Relaxed structures from a DFT study of these cases:
- solid Ru3(CO)10(NO)2; molecular crystal, 4 formula units per primitive cell
- gaseous Ru3(CO)10(NO)2; 4 formula units per primitive cell

They can include metastable forms, forms that only their symmetry keeps from distorting, and reference structures, such as a clean host or a free molecule. Many lattices were held, and may come from another functional.

A free molecule (10 C, 2 N, 12 O and 3 Ru atoms), relaxed in rev-vdW-DF2:
27
pbc="F F F"
O 2.939 -2.48 -1.727
O -0.423 -0.073 -3.361
O 2.793 0.063 1.917
O 2.897 2.457 -1.828
O -0.956 3.349 -2.126
O 1.373 3.448 1.697
O -3.159 2.834 1.852
O -0.898 -3.45 -1.986
O -3.111 -2.809 1.968
O 1.431 -3.351 1.836
O -0.095 0.059 2.887
O -2.609 -0.048 -1.24
C 2.321 -1.566 -1.374
C 0.235 -0.048 -2.411
C 2.25 0.038 0.897
C 2.294 1.548 -1.438
C -0.881 2.711 -1.166
C 0.569 2.773 1.214
C -2.254 2.355 1.313
C -0.834 -2.772 -1.053
C -2.214 -2.338 1.409
C 0.616 -2.71 1.327
N -0.438 0.032 1.721
N -1.731 -0.023 -0.4
Ru 1.353 -0.005 -0.824
Ru -0.748 1.59 0.415
Ru -0.721 -1.584 0.48
